Relaxed point defects in BiTa7O19 (P-6c2)

Each is one defect in a periodic cell, named by the atoms that it adds and removes. Nearby atoms may have rearranged, and its site needn't be the most stable one. Unless it was free, the lattice is the bulk crystal's, which may come from another functional.

O in place of one Bi atom (Bi5O115Ta42, charge -1), loosely relaxed in r2SCAN:
162
Lattice="9.3392 5.392 0 0 10.784 0 0 0 20.0554" pbc="T T T"
Bi 3.014 5.486 0.022
Ta 3.067 9.034 -0.001
O 8.283 15.555 0.002
O 7.773 14.547 0.952
O 1.594 3.899 1.147
O 5.111 4.81 1.134
O 2.52 7.454 1.13
O 4.836 9.188 1.146
O 8.293 10.345 1.146
O 8.688 7.619 1.174
O 2.265 10.265 1.18
O 5.485 12.769 1.163
O 9.315 5.391 2.601
O 3.093 5.385 2.675
O 6.232 10.794 2.78
O 7.983 12.679 2.938
O 1.469 1.825 3.074
O 3.861 3.204 3.142
Ta 1.901 3.779 3.145
Ta 5.075 5.149 3.137
O 7.018 5.729 3.061
O 0.849 5.873 3.113
O 4.599 7.123 3.103
Ta 8.496 7.177 3.055
O 6.904 8.306 3.095
O 0.854 8.628 3.089
Ta 5.174 9.047 3.104
Ta 1.926 10.604 3.063
Ta 8.29 10.803 3.073
O 3.763 11.364 3.141
Ta 2.345 7.237 3.155
Ta 5.222 12.536 3.188
Ta 8.218 14.624 3.157
O 6.238 14.297 3.251
O 3.178 9.022 3.362
O 9.259 9.041 3.362
O 2.062 4.075 5.026
O 4.827 5.13 5.027
O 2.483 6.975 5.039
O 8.687 6.964 4.991
O 5.203 9.442 5.01
O 1.693 10.556 5.007
O 7.933 10.652 4.987
O 5.601 12.379 5.035
O 8.297 14.798 5.008
O 0.013 3.608 6.664
O 6.222 3.605 6.697
O 3.115 8.974 6.709
O 1.554 1.802 6.935
Ta 2 3.748 6.899
Ta 5.135 5.289 6.91
O 7.024 5.859 6.95
Ta 2.214 7.191 6.911
O 4.742 7.205 6.948
Ta 8.507 7.2 6.851
O 7.029 8.559 6.925
Ta 5.11 9.148 6.867
Ta 2.001 10.64 6.86
Ta 8.207 10.63 6.854
O 3.891 11.24 6.929
Ta 5.352 12.597 6.918
Ta 8.204 14.522 6.931
O 3.862 3.096 6.966
O 0.761 5.859 6.961
O 0.752 8.514 6.95
O 7.787 12.589 6.975
O 3.126 5.403 7.345
O 0.009 10.781 7.342
O 6.224 10.791 7.367
O 1.622 3.864 8.882
O 5.212 4.878 8.885
O 2.521 7.455 8.895
O 8.78 7.467 8.876
O 4.749 9.251 8.892
O 2.086 10.276 8.891
O 8.306 10.261 8.887
O 5.632 12.85 8.899
O 7.853 14.628 8.892
Bi 0.069 0.043 10.027
Ta 0.01 3.602 10.016
Ta 6.232 3.599 10.026
Ta 3.122 8.991 10.036
Bi 6.244 10.755 9.991
Bi 3.098 5.422 10.058
O 4.601 3.844 11.148
O 0.599 2.065 11.158
O 1.044 4.885 11.155
O 7.253 4.885 11.152
O 3.701 7.457 11.163
O 7.711 9.24 11.157
O 1.518 9.264 11.172
O 4.161 10.256 11.168
O 6.829 12.864 11.167
O 0.003 0.017 12.701
O 3.116 5.388 12.684
O 6.248 10.792 12.717
O 2.333 3.141 13.121
Ta 4.235 3.723 13.13
Ta 7.34 5.218 13.119
O 5.462 5.844 13.073
O 1.606 7.21 13.129
O 7.771 7.17 13.108
O 5.457 8.497 13.088
Ta 7.318 9.082 13.133
Ta 4.24 10.649 13.147
O 2.331 11.23 13.115
O 8.637 11.341 13.096
O 4.609 12.582 13.077
Ta 7.148 12.586 13.14
O 8.575 13.969 13.103
Ta 0.855 1.811 13.193
Ta 1.135 5.253 13.181
Ta 3.96 7.177 13.198
Ta 1.154 9.168 13.2
O 9.324 9.008 13.334
O 6.227 14.366 13.349
O 3.142 8.995 13.39
O 0.643 1.583 15.046
O 4.185 4.037 15.017
O 1.436 5.183 15.04
O 7.612 5.183 15.048
O 7.291 9.451 15.006
O 4.563 10.541 15.02
O 6.857 12.412 15.026
O 3.859 6.928 15.066
O 1.033 9.438 15.058
O 0.074 3.64 16.694
O 3.127 8.893 16.681
O 6.156 3.659 16.821
O 2.387 2.941 16.907
Ta 4.118 3.623 16.863
Ta 7.43 5.206 16.897
Ta 1.082 5.366 16.945
O 5.503 8.604 16.931
Ta 7.444 9.201 16.888
Ta 4.238 10.528 16.902
O 8.477 11.218 16.946
O 4.713 12.518 16.906
Ta 6.997 12.616 16.916
Ta 0.799 1.757 16.991
O 1.338 7.227 16.952
Ta 4.156 7.168 16.981
O 7.905 7.218 16.956
Ta 1.132 9.176 16.997
O 2.306 11.128 16.974
O 8.474 14.002 16.987
O 5.651 6.007 17.139
O 3.134 5.383 17.265
O 6.222 10.778 17.375
O 9.321 16.162 17.46
O 0.687 2.224 18.874
O 4.446 3.742 18.892
O 1.041 4.991 18.903
O 3.759 7.405 18.902
O 1.599 9.109 18.878
O 7.719 9.244 18.918
O 4.169 10.221 18.902
O 6.725 12.806 18.917
O 7.152 4.85 19.113
Bi 6.263 10.656 20.032
Ta 5.913 3.418 20.051
Ta 0.014 3.533 20.051

O in place of one Bi atom (Bi5O115Ta42, charge -3), loosely relaxed in r2SCAN:
162
Lattice="9.3392 5.392 0 0 10.784 0 0 0 20.0554" pbc="T T T"
Bi 6.228 10.666 0.081
Ta 6.117 14.25 0.095
O 2.532 7.455 1.141
O 4.796 9.195 1.141
O 1.612 3.856 1.153
O 5.056 4.78 1.207
O 8.723 7.562 1.193
O 2.215 10.229 1.189
O 8.295 10.274 1.163
O 5.48 12.767 1.175
O 7.659 14.528 1.181
O 3.059 5.373 2.746
O 6.218 10.76 2.705
O 9.302 5.388 2.756
O 0.746 8.534 3.036
Ta 8.168 14.549 3.048
O 1.578 1.77 3.055
Ta 1.974 3.689 3.121
Ta 5.062 5.223 3.143
O 6.957 5.813 3.056
O 0.721 5.902 3.086
Ta 2.223 7.196 3.106
O 4.643 7.168 3.101
Ta 8.427 7.18 3.061
O 6.94 8.474 3.11
Ta 5.066 9.122 3.135
Ta 1.948 10.608 3.06
Ta 8.227 10.645 3.125
O 7.735 12.574 3.106
O 3.855 3.088 3.151
O 3.892 11.2 3.153
Ta 5.349 12.546 3.206
O 6.182 3.577 3.412
O 3.091 8.965 3.392
O 9.326 8.976 3.385
O 2.048 4.046 5.02
O 4.761 5.145 5.047
O 2.44 6.963 5.017
O 8.668 6.977 5.002
O 5.193 9.436 5.036
O 1.693 10.54 5.011
O 7.897 10.553 5.035
O 8.267 14.79 5.002
O 5.586 12.321 5.08
O 3.13 8.98 6.699
O 9.318 8.998 6.701
O 6.207 14.355 6.715
O 1.519 1.797 6.929
Ta 1.962 3.75 6.885
Ta 5.118 5.246 6.904
O 7.004 5.827 6.93
Ta 2.258 7.195 6.882
Ta 8.491 7.187 6.854
O 0.79 8.542 6.942
Ta 5.125 9.119 6.9
Ta 1.973 10.617 6.859
Ta 8.224 10.674 6.896
Ta 5.302 12.581 6.95
Ta 8.207 14.534 6.853
O 3.84 3.104 6.977
O 0.785 5.848 6.959
O 4.676 7.179 6.959
O 6.979 8.478 6.964
O 3.853 11.251 6.972
O 7.848 12.592 6.974
O 3.111 5.386 7.368
O 9.329 5.385 7.35
O 6.224 10.786 7.376
O 1.618 3.839 8.889
O 5.204 4.878 8.9
O 8.742 7.448 8.891
O 2.523 7.454 8.896
O 4.745 9.242 8.896
O 2.083 10.261 8.888
O 8.307 10.261 8.892
O 5.637 12.845 8.915
O 7.85 14.642 8.889
Bi -0.001 0.009 10.028
Ta 0.007 3.575 10.019
Bi 3.121 5.407 10.014
Ta 3.106 8.997 10.024
Bi 6.234 10.783 10.021
Ta 6.272 3.626 10.053
O 1.04 4.875 11.147
O 3.721 7.449 11.15
O 0.601 2.059 11.153
O 4.619 3.861 11.161
O 7.275 4.886 11.176
O 1.497 9.247 11.151
O 7.721 9.235 11.159
O 4.16 10.269 11.153
O 6.843 12.859 11.164
O 3.131 5.398 12.692
O 0.022 10.788 12.73
O 6.244 10.788 12.7
O 1.521 7.201 13.05
O 2.371 3.114 13.071
Ta 4.235 3.72 13.139
Ta 1.129 5.277 13.14
O 5.508 5.88 13.109
O 7.824 7.193 13.133
O 5.491 8.527 13.091
O 2.365 11.231 13.096
O 8.583 11.282 13.091
O 4.679 12.576 13.086
O 8.553 13.963 13.13
Ta 0.878 1.802 13.188
Ta 4.038 7.175 13.151
Ta 1.152 9.135 13.179
Ta 7.377 9.12 13.154
Ta 4.25 10.624 13.16
Ta 7.099 12.591 13.167
O 0.024 3.618 13.334
Ta 7.394 5.219 13.266
O 3.151 8.975 13.325
O 6.23 3.598 13.358
O 0.77 1.654 15.035
O 4.203 4.042 15.015
O 1.438 5.173 15.004
O 3.747 6.993 15.008
O 1.099 9.327 15.026
O 7.274 9.453 15.028
O 4.563 10.583 15.033
O 7.621 5.223 15.105
O 6.909 12.386 15.05
O 0.019 3.539 16.673
O 3.095 9.067 16.687
O 6.368 14.459 16.82
O 2.388 3.287 16.905
Ta 4.368 3.85 16.914
Ta 1.181 5.143 16.92
O 5.375 5.828 16.872
O 1.658 7.114 16.912
Ta 3.949 7.246 16.921
O 5.436 8.598 16.944
Ta 7.395 9.206 16.926
Ta 4.295 10.646 16.942
O 4.845 12.647 16.919
Ta 1.028 1.794 16.988
O 7.646 7.261 17.045
Ta 1.072 9.014 16.968
O 0.145 10.794 17.006
O 8.547 11.135 16.966
Ta 7.072 12.578 16.955
O 8.665 13.705 17.019
Ta 7.394 5.397 17.101
O 2.586 11.501 17.088
O 3.15 5.412 17.425
O 6.246 10.798 17.45
O 0.656 2.17 18.843
O 1.576 9.157 18.835
O 4.507 3.773 18.942
O 1.028 4.909 18.915
O 8.143 5.063 18.876
O 3.754 7.448 18.907
O 7.709 9.226 18.948
O 4.174 10.248 18.931
O 6.831 12.891 18.953
O 6.673 5.189 19.081
Ta 0.006 3.508 20.048
Bi 3.094 5.389 19.982
Ta 3.052 9.017 20.03

O in place of one Bi atom (Bi5O115Ta42, charge -5), loosely relaxed in r2SCAN:
162
Lattice="9.3392 5.392 0 0 10.784 0 0 0 20.0554" pbc="T T T"
Ta 0 3.564 -0.002
Ta 3.063 9.016 -0.001
Ta 6.244 14.387 0.003
Bi 6.226 10.776 0.061
O 1.615 3.886 1.145
O 5.165 4.85 1.141
O 2.546 7.446 1.139
O 4.804 9.203 1.141
O 8.301 10.353 1.143
O 5.559 12.793 1.143
O 8.697 7.65 1.208
O 2.264 10.226 1.211
O 7.713 14.478 1.203
O 3.112 5.394 2.7
O 6.221 10.781 2.702
O 0.002 10.779 2.79
O 6.983 5.852 3.046
Ta 8.476 7.18 3.043
O 0.764 8.488 3.048
Ta 8.222 14.53 3.038
O 1.578 1.814 3.052
O 3.876 3.138 3.097
Ta 1.972 3.756 3.116
Ta 5.11 5.234 3.117
O 0.783 5.839 3.101
Ta 2.254 7.202 3.117
O 4.675 7.182 3.094
O 6.979 8.527 3.126
Ta 5.095 9.13 3.116
Ta 8.223 10.633 3.122
Ta 1.989 10.653 3.056
O 3.901 11.252 3.133
Ta 5.362 12.591 3.123
O 7.785 12.561 3.135
O 0.001 3.595 3.404
O 6.221 3.594 3.396
O 3.113 8.981 3.393
O 2.084 4.049 5.025
O 4.802 5.173 5.025
O 2.463 6.957 5.023
O 8.667 6.994 5.008
O 5.19 9.438 5.036
O 1.73 10.556 5.014
O 7.906 10.561 5.04
O 5.576 12.346 5.039
O 8.278 14.79 5.009
O 0.003 3.599 6.708
O 6.218 3.594 6.713
O 3.117 8.98 6.713
O 1.567 1.803 6.938
Ta 1.99 3.746 6.89
Ta 5.113 5.254 6.892
O 7.001 5.847 6.938
Ta 2.246 7.193 6.89
Ta 8.481 7.19 6.852
O 0.769 8.514 6.945
Ta 5.108 9.138 6.891
Ta 1.996 10.64 6.861
Ta 8.221 10.646 6.894
Ta 5.362 12.582 6.894
Ta 8.216 14.534 6.851
O 3.876 3.119 6.966
O 0.773 5.852 6.96
O 4.689 7.192 6.961
O 6.996 8.516 6.966
O 3.887 11.24 6.96
O 7.791 12.586 6.962
O 0.001 0 7.341
O 3.115 5.392 7.362
O 6.226 10.784 7.381
O 1.63 3.838 8.897
O 5.204 4.888 8.9
O 2.511 7.455 8.898
O 8.751 7.451 8.89
O 4.737 9.241 8.905
O 2.076 10.269 8.894
O 8.31 10.273 8.908
O 5.631 12.846 8.909
O 7.852 14.639 8.892
Ta 6.244 3.606 10.027
Bi 3.114 5.39 10.035
Ta 3.1 8.994 10.026
Ta 9.338 8.968 10.026
Bi 0.001 10.783 10.026
Bi 6.228 10.786 10.016
O 4.597 3.844 11.147
O 1.032 4.874 11.146
O 3.705 7.452 11.15
O 0.587 2.055 11.162
O 7.262 4.871 11.166
O 1.485 9.244 11.161
O 7.708 9.226 11.155
O 4.14 10.273 11.158
O 6.83 12.844 11.157
O 0.001 0 12.717
O 3.114 5.391 12.675
O 6.227 10.783 12.694
O 2.336 3.138 13.095
O 5.464 5.858 13.089
O 1.546 7.188 13.096
O 7.772 7.19 13.116
O 5.454 8.522 13.095
O 2.352 11.252 13.11
O 8.578 11.258 13.089
O 4.654 12.58 13.094
O 8.561 13.92 13.119
Ta 0.865 1.795 13.2
Ta 4.234 3.734 13.159
Ta 1.128 5.239 13.16
Ta 7.357 5.234 13.205
Ta 3.984 7.183 13.16
Ta 1.125 9.127 13.193
Ta 7.348 9.122 13.161
Ta 4.236 10.631 13.164
Ta 7.095 12.579 13.162
O 3.121 8.986 13.342
O 9.336 8.994 13.341
O 6.225 14.373 13.346
O 0.674 1.616 15.044
O 4.145 4.047 15.014
O 1.436 5.173 15.016
O 7.614 5.175 15.049
O 3.768 6.967 15.018
O 1.061 9.397 15.04
O 7.257 9.427 15.029
O 4.547 10.563 15.03
O 6.878 12.35 15.029
O 3.115 8.99 16.662
O 9.337 8.987 16.661
O 6.231 14.378 16.652
O 2.356 3.159 16.918
Ta 4.249 3.742 16.931
Ta 1.118 5.228 16.933
O 5.443 5.863 16.933
O 1.542 7.165 16.92
Ta 3.98 7.198 16.938
Ta 7.364 9.131 16.936
Ta 4.233 10.618 16.938
Ta 7.071 12.586 16.94
Ta 0.877 1.788 17.012
Ta 7.364 5.244 17.019
O 7.753 7.199 17.011
O 5.453 8.537 16.957
Ta 1.106 9.117 16.996
O 8.559 11.242 16.956
O 2.382 11.28 17.004
O 4.682 12.579 16.952
O 8.557 13.897 17.005
O 0.01 10.784 17.259
O 3.114 5.397 17.35
O 6.225 10.78 17.353
O 0.663 2.252 18.849
O 1.613 9.105 18.84
O 4.525 3.81 18.909
O 7.068 4.812 18.851
O 1.04 4.961 18.912
O 3.771 7.412 18.913
O 7.723 9.274 18.913
O 4.163 10.245 18.912
O 6.78 12.828 18.912
Bi 3.113 5.401 19.998
O 9.293 5.426 20.045

O in place of one Bi atom (Bi5O115Ta42, charge -2, atomic moments summing to 0.8 μB), loosely relaxed in r2SCAN:
162
Lattice="9.3392 5.392 0 0 10.784 0 0 0 20.0554" pbc="T T T"
Ta 0.02 3.522 0.002
Ta 3.06 9.015 -0.001
Ta 6.084 14.158 0.171
O 1.611 3.857 1.144
O 2.55 7.443 1.134
O 4.838 9.185 1.144
O 5.133 4.804 1.162
O 8.713 7.578 1.181
O 2.258 10.252 1.187
O 8.279 10.294 1.157
O 5.442 12.7 1.187
O 7.667 14.463 1.175
O 3.096 5.361 2.689
O 9.311 16.146 2.67
O 6.218 10.759 2.787
O 1.487 1.79 3.071
O 3.851 3.157 3.145
Ta 1.915 3.746 3.145
O 6.99 5.729 3.07
O 0.827 5.82 3.095
O 4.608 7.112 3.114
Ta 8.478 7.144 3.059
Ta 2.312 7.196 3.15
O 6.917 8.335 3.086
O 0.821 8.562 3.056
Ta 5.147 9.033 3.114
Ta 1.927 10.585 3.072
Ta 8.261 10.711 3.101
O 7.925 12.583 3.091
Ta 8.192 14.539 3.057
Ta 5.077 5.136 3.173
O 3.779 11.308 3.19
Ta 5.239 12.505 3.226
O 3.152 8.983 3.364
O 9.279 8.988 3.381
O 6.196 14.275 3.38
O 2.07 4.031 5.037
O 2.442 6.957 5.043
O 8.683 6.963 4.997
O 5.204 9.405 5.019
O 1.684 10.509 5.011
O 7.914 10.57 5.016
O 8.26 14.783 4.998
O 4.797 5.152 5.059
O 5.581 12.308 5.073
O 0.047 3.618 6.699
O 6.157 3.606 6.722
O 3.119 8.911 6.714
O 1.505 1.745 6.919
Ta 2.046 3.67 6.905
Ta 5.153 5.352 6.93
O 7.064 5.824 6.931
Ta 2.14 7.162 6.918
Ta 8.55 7.209 6.851
O 0.751 8.568 6.944
O 7.063 8.588 6.936
Ta 5.102 9.171 6.883
Ta 1.981 10.554 6.861
Ta 8.182 10.607 6.875
O 3.91 11.139 6.942
Ta 5.375 12.565 6.947
Ta 8.152 14.553 6.861
O 3.813 2.95 7.007
O 0.676 5.934 6.991
O 4.835 7.225 7
O 7.711 12.593 6.959
O 3.118 5.382 7.305
O 6.224 10.776 7.426
O 9.336 16.16 7.37
O 1.635 3.839 8.877
O 5.196 4.882 8.886
O 2.519 7.441 8.886
O 8.771 7.454 8.891
O 4.759 9.234 8.922
O 2.088 10.252 8.897
O 8.311 10.26 8.911
O 5.612 12.833 8.937
O 7.831 14.633 8.893
Ta 0.022 3.603 10.019
Ta 3.127 8.973 10.035
Bi 6.242 10.749 10.035
Bi 0.038 10.804 9.984
Ta 6.234 14.374 10.033
Bi 3.123 5.398 10.067
O 0.605 2.072 11.153
O 4.613 3.862 11.162
O 1.048 4.882 11.152
O 7.255 4.889 11.155
O 3.718 7.442 11.156
O 1.528 9.246 11.173
O 7.714 9.228 11.169
O 4.164 10.26 11.18
O 6.845 12.867 11.183
O 0.023 0.019 12.696
O 3.123 5.399 12.671
O 6.254 10.792 12.718
O 2.323 3.191 13.118
Ta 7.371 5.188 13.126
O 5.447 5.79 13.113
O 1.647 7.22 13.131
O 7.803 7.154 13.118
O 5.488 8.426 13.084
Ta 7.302 9.048 13.131
Ta 4.232 10.717 13.145
O 2.331 11.247 13.093
O 8.687 11.384 13.083
O 4.586 12.617 13.086
O 8.589 13.996 13.109
Ta 0.853 1.834 13.173
Ta 4.262 3.778 13.185
Ta 1.158 5.238 13.19
Ta 3.952 7.182 13.199
Ta 1.184 9.181 13.188
Ta 7.188 12.575 13.154
O 9.313 9.025 13.342
O 3.175 9.019 13.377
O 6.248 14.348 13.37
O 0.705 1.605 15.028
O 1.459 5.196 15.044
O 7.668 5.172 15.027
O 1.072 9.453 15.049
O 7.283 9.502 14.986
O 4.565 10.575 15.019
O 6.893 12.383 15.033
O 4.171 4.048 15.053
O 3.816 6.948 15.06
O 0.094 3.666 16.673
O 6.213 3.665 16.714
O 3.14 8.945 16.677
O 7.914 7.284 16.785
Ta 7.42 5.3 16.872
O 5.504 8.624 16.937
Ta 7.461 9.226 16.86
Ta 4.266 10.571 16.906
O 4.726 12.55 16.95
Ta 7.052 12.646 16.924
Ta 0.855 1.798 16.962
O 2.413 3.022 16.978
Ta 4.202 3.664 16.951
Ta 1.131 5.353 16.962
O 5.614 6.02 17.024
O 1.434 7.232 16.956
Ta 4.115 7.212 16.966
Ta 1.138 9.186 16.979
O 2.345 11.181 16.987
O 8.524 11.238 16.964
O 8.541 13.974 16.974
O 3.159 5.408 17.311
O 0 0.026 17.376
O 6.248 10.808 17.385
O 0.636 2.201 18.857
O 4.588 3.832 18.911
O 7.221 4.711 18.906
O 1.057 4.957 18.908
O 3.776 7.412 18.906
O 1.593 9.142 18.876
O 7.722 9.223 18.904
O 4.178 10.214 18.908
O 6.773 12.865 18.924
O 7.269 6.034 19.132
Bi 3.106 5.425 20.046
Bi 6.248 10.616 20.02

Ta in place of one O atom (Bi6O113Ta43, charge +1), loosely relaxed in r2SCAN:
162
Lattice="9.3392 5.392 0 0 10.784 0 0 0 20.0554" pbc="T T T"
Ta 6.228 3.595 0.005
Ta 3.114 8.985 0.007
O 1.627 3.801 1.07
O 5.223 4.9 1.126
O 2.546 7.455 1.133
O 8.708 7.473 1.07
O 4.719 9.257 1.135
O 2.072 10.236 1.136
O 8.339 10.292 1.072
O 5.6 12.853 1.126
O 7.861 14.596 1.125
O 3.176 5.436 2.672
O 0.013 10.706 2.67
O 6.153 10.808 2.672
O 1.395 1.838 3.016
Ta 1.956 3.797 2.983
O 0.82 5.67 3.017
Ta 8.546 7.194 2.985
O 7.125 8.651 3.015
Ta 8.18 10.58 2.988
O 3.827 3.113 3.117
Ta 5.17 5.293 3.131
O 7.033 5.893 3.128
Ta 2.239 7.174 3.128
O 4.805 7.23 3.076
O 0.739 8.392 3.073
Ta 5.108 9.143 3.128
Ta 1.987 10.643 3.129
O 3.8 11.309 3.08
O 7.819 12.536 3.128
Ta 5.299 12.615 3.129
Ta 8.218 14.461 3.131
O 6.225 3.594 3.297
O 3.111 8.977 3.325
Ta 0.008 3.595 4.906
O 2.02 4.006 5.014
O 4.834 5.164 5.01
O 2.463 6.932 4.997
O 8.682 7.048 5.02
O 5.214 9.452 4.999
O 7.981 10.516 5.026
O 1.659 10.57 4.998
O 5.566 12.379 5.01
O 8.287 14.805 5.01
O 3.112 8.987 6.624
O 6.225 14.376 6.706
O 1.549 1.793 6.917
Ta 5.108 5.256 6.894
O 0.79 5.841 6.925
Ta 2.259 7.2 6.894
O 4.685 7.2 6.937
O 0.772 8.511 6.943
O 6.989 8.529 6.936
Ta 5.091 9.145 6.897
Ta 1.99 10.631 6.896
O 3.874 11.24 6.94
Ta 5.35 12.582 6.892
Ta 8.219 14.532 6.895
O 3.876 3.105 6.977
Ta 2.017 3.734 7.004
O 6.988 5.854 6.965
Ta 8.441 7.176 7.011
Ta 8.219 10.687 7.015
O 7.815 12.595 6.972
O 9.334 8.99 7.082
O 3.126 5.4 7.344
O 6.212 10.792 7.349
O -0.001 10.771 7.353
O 5.19 4.873 8.897
O 2.535 7.46 8.874
O 4.721 9.248 8.874
O 2.081 10.25 8.873
O 5.641 12.843 8.896
O 7.85 14.641 8.899
O 1.707 3.822 8.983
O 8.68 7.395 8.987
O 8.291 10.36 8.987
Ta 6.226 3.595 10.019
Ta 3.112 8.986 10.016
Ta 0.002 3.594 10.071
Bi 3.149 5.381 10.076
Bi 6.217 10.821 10.078
Bi 9.313 16.148 10.078
O 0.601 2.086 11.184
O 4.608 3.852 11.17
O 1.009 4.872 11.183
O 7.258 4.865 11.17
O 3.711 7.47 11.17
O 1.496 9.224 11.169
O 7.729 9.223 11.182
O 4.125 10.265 11.168
O 6.808 12.849 11.17
O 0 0.002 12.683
O 3.112 5.392 12.683
O 6.226 10.785 12.682
O 2.343 3.135 13.12
O 5.462 5.866 13.106
O 1.54 7.188 13.111
O 7.765 7.187 13.116
O 5.454 8.527 13.113
O 2.348 11.259 13.109
O 8.573 11.26 13.115
O 4.653 12.581 13.108
O 8.566 13.917 13.11
Ta 0.876 1.801 13.165
Ta 4.234 3.729 13.166
Ta 1.114 5.247 13.165
Ta 7.343 5.244 13.166
Ta 3.987 7.194 13.151
Ta 1.122 9.117 13.151
Ta 7.346 9.116 13.163
Ta 4.227 10.637 13.151
Ta 7.097 12.583 13.166
O 0 3.597 13.394
O 6.227 3.596 13.378
O 3.113 8.988 13.382
O 0.624 1.553 15.037
O 4.155 4.066 15.041
O 1.457 5.16 15.037
O 7.674 5.156 15.04
O 3.746 6.956 15.035
O 1.039 9.451 15.036
O 7.26 9.465 15.036
O 4.554 10.554 15.035
O 6.85 12.345 15.04
O 0.001 3.597 16.698
O 6.228 3.597 16.699
O 3.113 8.989 16.721
Ta 0.877 1.798 16.904
Ta 4.235 3.729 16.915
Ta 1.119 5.25 16.903
Ta 7.344 5.246 16.914
Ta 3.987 7.191 16.902
Ta 1.119 9.12 16.903
Ta 7.343 9.119 16.902
Ta 4.231 10.639 16.903
Ta 7.099 12.584 16.914
O 2.342 3.137 16.96
O 5.467 5.87 16.972
O 1.541 7.191 16.957
O 7.767 7.189 16.96
O 5.452 8.526 16.954
O 2.351 11.259 16.958
O 8.574 11.259 16.961
O 4.649 12.584 16.973
O 8.568 13.914 16.97
O 3.116 5.396 17.39
O 0.003 10.783 17.39
O 6.223 10.785 17.39
O 0.605 2.062 18.893
O 4.619 3.873 18.907
O 1.028 4.892 18.897
O 7.271 4.852 18.909
O 3.716 7.45 18.913
O 1.482 9.235 18.913
O 7.704 9.233 18.894
O 4.141 10.275 18.914
O 6.792 12.846 18.907
Ta 0 3.597 19.955
Bi 3.177 5.433 19.993
Bi 0.005 10.709 19.992
Bi 6.163 10.816 19.987

Ta in place of one O atom (Bi6O113Ta43, charge +3), loosely relaxed in r2SCAN:
162
Lattice="9.3392 5.392 0 0 10.784 0 0 0 20.0554" pbc="T T T"
Ta 6.234 3.614 0.007
Ta 3.091 8.982 0.01
O 1.636 3.816 1.097
O 5.26 4.927 1.139
O 2.509 7.447 1.131
O 4.663 9.235 1.148
O 8.382 10.328 1.094
O 5.616 12.872 1.11
O 7.885 14.614 1.144
O 8.731 7.536 1.165
O 2.037 10.237 1.174
O 6.066 10.766 2.628
O 3.145 5.442 2.659
O 0.004 10.704 2.802
O 1.411 1.862 2.984
Ta 2.056 3.743 2.978
Ta 8.515 7.208 3.033
O 0.637 8.111 3.03
O 7.068 8.638 2.993
Ta 8.034 10.513 2.966
O 3.962 3.212 3.053
Ta 5.153 5.259 3.132
Ta 2.294 7.184 3.136
O 4.708 7.208 3.075
Ta 5.055 9.097 3.119
Ta 2.042 10.765 3.117
O 3.804 11.424 3.092
O 7.646 12.479 3.078
Ta 5.416 12.631 3.12
Ta 8.276 14.398 3.122
O 6.992 6.013 3.2
O 3.046 9 3.316
O 6.297 14.417 3.317
O 0.776 5.427 3.368
Ta 0.217 4.065 4.913
O 4.815 5.15 5.016
O 2.531 6.943 4.995
O 8.861 7.544 5.014
O 5.16 9.422 4.992
O 7.815 10.526 5.006
O 1.701 10.578 4.989
O 5.555 12.391 5.019
O 8.331 14.721 5.005
O 2.226 3.821 5.059
O 0.723 5.713 6.523
O 3.06 8.916 6.636
O 6.239 3.613 6.697
Ta 5.116 5.286 6.895
O 6.998 5.927 6.864
Ta 2.177 7.136 6.873
O 4.756 7.198 6.948
O 7.044 8.621 6.942
Ta 5.052 9.128 6.894
Ta 2.048 10.63 6.88
O 3.919 11.185 6.907
Ta 5.435 12.561 6.907
Ta 8.216 14.455 6.894
O 1.631 1.752 7.02
O 0.061 3.563 6.956
Ta 8.459 7.141 7.032
O 0.664 8.308 7.01
Ta 8.107 10.562 7.032
O 7.685 12.514 6.984
O 3.942 3.055 7.095
Ta 2.133 3.63 7.07
O 0.009 10.739 7.181
O 3.111 5.386 7.326
O 6.16 10.751 7.438
O 2.036 10.191 8.835
O 5.22 4.899 8.88
O 2.505 7.409 8.85
O 8.694 7.452 8.892
O 4.674 9.2 8.863
O 8.369 10.362 8.949
O 5.656 12.847 8.921
O 7.86 14.668 8.87
O 1.698 3.826 8.972
Ta 6.229 3.603 10.019
Ta 3.1 8.958 9.994
Ta 0.02 3.619 10.109
Bi 3.165 5.41 10.114
Bi 6.186 10.84 10.143
Bi 0.004 10.706 10.157
O 4.11 10.263 11.141
O 0.587 2.075 11.159
O 4.63 3.87 11.167
O 7.286 4.841 11.176
O 1.023 4.895 11.175
O 3.686 7.458 11.158
O 1.461 9.225 11.152
O 7.727 9.238 11.163
O 6.812 12.845 11.172
O 3.117 5.395 12.683
O 9.337 5.393 12.671
O 6.216 10.789 12.66
O 2.33 3.143 13.105
O 5.471 5.883 13.1
O 1.534 7.186 13.119
O 7.779 7.196 13.108
O 5.452 8.532 13.099
Ta 4.213 10.641 13.145
O 8.567 11.248 13.12
O 2.339 11.262 13.097
O 4.638 12.583 13.095
O 8.568 13.91 13.124
Ta 0.864 1.804 13.17
Ta 4.231 3.722 13.168
Ta 1.121 5.247 13.184
Ta 7.335 5.253 13.172
Ta 3.99 7.198 13.16
Ta 1.117 9.111 13.164
Ta 7.344 9.127 13.167
Ta 7.103 12.587 13.172
O 6.225 3.599 13.384
O 3.107 8.988 13.357
O 9.338 8.994 13.379
O 0.632 1.567 15.038
O 4.144 4.064 15.04
O 1.463 5.163 15.046
O 7.685 5.171 15.039
O 3.748 6.967 15.035
O 1.037 9.467 15.034
O 7.254 9.461 15.036
O 4.536 10.558 15.027
O 6.833 12.333 15.039
O 0.003 3.61 16.707
O 6.223 3.609 16.693
O 3.105 8.993 16.727
Ta 0.868 1.808 16.908
Ta 4.229 3.725 16.914
Ta 1.117 5.263 16.911
Ta 7.339 5.26 16.908
Ta 3.997 7.203 16.902
Ta 1.114 9.129 16.899
Ta 7.348 9.135 16.907
Ta 4.218 10.645 16.896
Ta 7.1 12.598 16.906
O 2.335 3.142 16.983
O 5.477 5.896 16.976
O 1.528 7.199 16.963
O 7.778 7.205 16.969
O 5.451 8.545 16.965
O 2.34 11.261 16.963
O 8.564 11.254 16.967
O 4.64 12.588 16.973
O 8.566 13.919 16.955
O 3.121 5.407 17.4
O 9.338 5.4 17.399
O 6.214 10.796 17.409
O 0.581 2.07 18.916
O 4.633 3.887 18.909
O 7.288 4.848 18.904
O 1.044 4.905 18.914
O 3.698 7.466 18.914
O 1.449 9.251 18.928
O 7.712 9.252 18.913
O 4.119 10.285 18.922
O 6.793 12.851 18.902
Bi 6.14 10.847 19.92
Ta 0.01 3.613 19.964
Bi 3.175 5.444 19.956
Bi 0.006 10.704 19.957
